Relaxed crystal structures

CuSCN (R3m), relaxed in HSE06:
{"group": "R3m", "cell": {"a": 3.891, "c": 16.421}, "sites": [["Cu", "3a", 0, 0, 0], ["C", "3a", 0, 0, 0.1877], ["N", "3a", 0, 0, 0.1173], ["S", "3a", 0, 0, 0.289]]}

Ba2(CN2)Cl2 (C2/m), relaxed in HSE06:
{"group": "C2/m", "cell": {"a": 9.986, "b": 4.58, "c": 7.716, "beta": 97.01}, "sites": [["Ba", "4i", 0.3211, 0, 0.2275], ["C", "2a", 0, 0, 0], ["N", "4i", 0.1121, 0, 0.9501], ["Cl", "4i", 0.3655, 0, 0.6466]]}

Sr2(CN2)F2 (P-3m1), relaxed in HSE06:
{"group": "P-3m1", "cell": {"a": 4.044, "c": 8.361}, "sites": [["Sr", "2d", "1/3", "2/3", 0.2959], ["C", "1a", 0, 0, 0], ["N", "2c", 0, 0, 0.1466], ["F", "2d", "1/3", "2/3", 0.597]]}

Ac(CN2)Cl (P21/m), relaxed in HSE06:
{"group": "P2_1/m", "cell": {"a": 5.404, "b": 4.194, "c": 7.783, "beta": 100.48}, "sites": [["Ac", "2e", 0.1805, 0.25, 0.2359], ["C", "2e", 0.3446, 0.25, 0.8585], ["N", "2e", 0.1241, 0.25, 0.8812], ["N", "2e", 0.5619, 0.25, 0.8402], ["Cl", "2e", 0.7444, 0.25, 0.4564]]}
